Relaxed structures: Ag3SO4F

Biaxial strain was applied to Ag3SO4F in the (001) plane. Positive strain is tensile. Indices refer to the conventional cell of the ordered crystal (P-43m). The atoms and the rest of the lattice relaxed, so that the only stress is the imposed one.

Ag3SO4F (P-43m), relaxed in PBEsol (Quantum ESPRESSO):
{"group": "P-43m", "cell": {"a": 4.953}, "sites": [["Ag", "3c", 0, 0.5, 0.5], ["F", "1b", 0.5, 0.5, 0.5], ["O", "4e", 0.1737, 0.1737, 0.1737], ["S", "1a", 0, 0, 0]]}

Ag3SO4F (P-43m), relaxed in LDA (SIESTA):
{"group": "P-43m", "cell": {"a": 4.882}, "sites": [["Ag", "3c", 0, 0.5, 0.5], ["F", "1b", 0.5, 0.5, 0.5], ["O", "4e", 0.1775, 0.1775, 0.1775], ["S", "1a", 0, 0, 0]]}

Ag3SO4F (P-43m), -1.2% biaxial strain in the (001) plane, relaxed in HSE06 (VASP):
{"group": "P-42m", "cell": {"a": 4.985, "c": 5.148}, "sites": [["Ag", "1d", 0.5, 0.5, 0], ["Ag", "2f", 0, 0.5, 0.5], ["F", "1b", 0.5, 0.5, 0.5], ["O", "4n", 0.1701, 0.1701, 0.1657], ["S", "1a", 0, 0, 0]]}

Ag3SO4F (P-43m), -1.2% biaxial strain in the (001) plane, relaxed in PBEsol (Quantum ESPRESSO):
{"group": "P-42m", "cell": {"a": 4.894, "c": 5.06}, "sites": [["Ag", "1d", 0.5, 0.5, 0], ["Ag", "2f", 0, 0.5, 0.5], ["F", "1b", 0.5, 0.5, 0.5], ["O", "4n", 0.1753, 0.1753, 0.1709], ["S", "1a", 0, 0, 0]]}

Ag3SO4F (P-43m), -1.2% biaxial strain in the (001) plane, relaxed in r2SCAN (VASP):
{"group": "P-42m", "cell": {"a": 4.929, "c": 5.094}, "sites": [["Ag", "1d", 0.5, 0.5, 0], ["Ag", "2f", 0, 0.5, 0.5], ["F", "1b", 0.5, 0.5, 0.5], ["O", "4n", 0.1731, 0.1731, 0.1687], ["S", "1a", 0, 0, 0]]}

Ag3SO4F (P-43m), -1.2% biaxial strain in the (001) plane, relaxed in LDA (SIESTA):
{"group": "P-42m", "cell": {"a": 4.823, "c": 4.982}, "sites": [["Ag", "1d", 0.5, 0.5, 0], ["Ag", "2f", 0, 0.5, 0.5], ["F", "1b", 0.5, 0.5, 0.5], ["O", "4n", 0.179, 0.179, 0.1751], ["S", "1a", 0, 0, 0]]}

Ag3SO4F (P-43m), -2.4% biaxial strain in the (001) plane, relaxed in HSE06 (VASP):
{"group": "P-42m", "cell": {"a": 4.925, "c": 5.25}, "sites": [["Ag", "1d", 0.5, 0.5, 0], ["Ag", "2f", 0, 0.5, 0.5], ["F", "1b", 0.5, 0.5, 0.5], ["O", "4n", 0.1717, 0.1717, 0.1633], ["S", "1a", 0, 0, 0]]}

Ag3SO4F (P-43m), -2.4% biaxial strain in the (001) plane, relaxed in PBEsol (Quantum ESPRESSO):
{"group": "P-42m", "cell": {"a": 4.834, "c": 5.168}, "sites": [["Ag", "1d", 0.5, 0.5, 0], ["Ag", "2f", 0, 0.5, 0.5], ["F", "1b", 0.5, 0.5, 0.5], ["O", "4n", 0.1769, 0.1769, 0.1683], ["S", "1a", 0, 0, 0]]}

Ag3SO4F (P-43m), -2.4% biaxial strain in the (001) plane, relaxed in r2SCAN (VASP):
{"group": "P-42m", "cell": {"a": 4.869, "c": 5.199}, "sites": [["Ag", "1d", 0.5, 0.5, 0], ["Ag", "2f", 0, 0.5, 0.5], ["F", "1b", 0.5, 0.5, 0.5], ["O", "4n", 0.1746, 0.1746, 0.1662], ["S", "1a", 0, 0, 0]]}

Ag3SO4F (P-43m), -2.4% biaxial strain in the (001) plane, relaxed in LDA (SIESTA):
{"group": "P-42m", "cell": {"a": 4.765, "c": 5.083}, "sites": [["Ag", "1d", 0.5, 0.5, 0], ["Ag", "2f", 0, 0.5, 0.5], ["F", "1b", 0.5, 0.5, 0.5], ["O", "4n", 0.1804, 0.1804, 0.1729], ["S", "1a", 0, 0, 0]]}

Ag3SO4F (P-43m), -3.6% biaxial strain in the (001) plane, relaxed in HSE06 (VASP):
{"group": "P-42m", "cell": {"a": 4.864, "c": 5.355}, "sites": [["Ag", "1d", 0.5, 0.5, 0], ["Ag", "2f", 0, 0.5, 0.5], ["F", "1b", 0.5, 0.5, 0.5], ["O", "4n", 0.1732, 0.1732, 0.161], ["S", "1a", 0, 0, 0]]}

Ag3SO4F (P-43m), -3.6% biaxial strain in the (001) plane, relaxed in PBEsol (Quantum ESPRESSO):
{"group": "P-42m", "cell": {"a": 4.775, "c": 5.276}, "sites": [["Ag", "1d", 0.5, 0.5, 0], ["Ag", "2f", 0, 0.5, 0.5], ["F", "1b", 0.5, 0.5, 0.5], ["O", "4n", 0.1784, 0.1784, 0.166], ["S", "1a", 0, 0, 0]]}

Ag3SO4F (P-43m), -3.6% biaxial strain in the (001) plane, relaxed in r2SCAN (VASP):
{"group": "P-42m", "cell": {"a": 4.809, "c": 5.304}, "sites": [["Ag", "1d", 0.5, 0.5, 0], ["Ag", "2f", 0, 0.5, 0.5], ["F", "1b", 0.5, 0.5, 0.5], ["O", "4n", 0.1761, 0.1761, 0.164], ["S", "1a", 0, 0, 0]]}

Ag3SO4F (P-43m), -3.6% biaxial strain in the (001) plane, relaxed in LDA (SIESTA):
{"group": "P-42m", "cell": {"a": 4.706, "c": 5.186}, "sites": [["Ag", "1d", 0.5, 0.5, 0], ["Ag", "2f", 0, 0.5, 0.5], ["F", "1b", 0.5, 0.5, 0.5], ["O", "4n", 0.1817, 0.1817, 0.1709], ["S", "1a", 0, 0, 0]]}

Ag3SO4F (P-43m), -3.6% biaxial strain in the (001) plane, other dimensions held, relaxed in HSE06 (VASP):
{"group": "P-42m", "cell": {"a": 4.864, "c": 5.046}, "sites": [["Ag", "1d", 0.5, 0.5, 0], ["Ag", "2f", 0, 0.5, 0.5], ["F", "1b", 0.5, 0.5, 0.5], ["O", "4n", 0.1734, 0.1734, 0.1686], ["S", "1a", 0, 0, 0]]}

Ag3SO4F (P-43m), -3.6% biaxial strain in the (001) plane, other dimensions held, relaxed in PBEsol (Quantum ESPRESSO):
{"group": "P-42m", "cell": {"a": 4.775, "c": 4.953}, "sites": [["Ag", "1d", 0.5, 0.5, 0], ["Ag", "2f", 0, 0.5, 0.5], ["F", "1b", 0.5, 0.5, 0.5], ["O", "4n", 0.1785, 0.1785, 0.174], ["S", "1a", 0, 0, 0]]}

Ag3SO4F (P-43m), -3.6% biaxial strain in the (001) plane, other dimensions held, relaxed in r2SCAN (VASP):
{"group": "P-42m", "cell": {"a": 4.809, "c": 4.989}, "sites": [["Ag", "1d", 0.5, 0.5, 0], ["Ag", "2f", 0, 0.5, 0.5], ["F", "1b", 0.5, 0.5, 0.5], ["O", "4n", 0.1762, 0.1762, 0.1717], ["S", "1a", 0, 0, 0]]}

Ag3SO4F (P-43m), -3.6% biaxial strain in the (001) plane, other dimensions held, relaxed in LDA (SIESTA):
{"group": "P-42m", "cell": {"a": 4.706, "c": 4.882}, "sites": [["Ag", "1d", 0.5, 0.5, 0], ["Ag", "2f", 0, 0.5, 0.5], ["F", "1b", 0.5, 0.5, 0.5], ["O", "4n", 0.182, 0.182, 0.1779], ["S", "1a", 0, 0, 0]]}
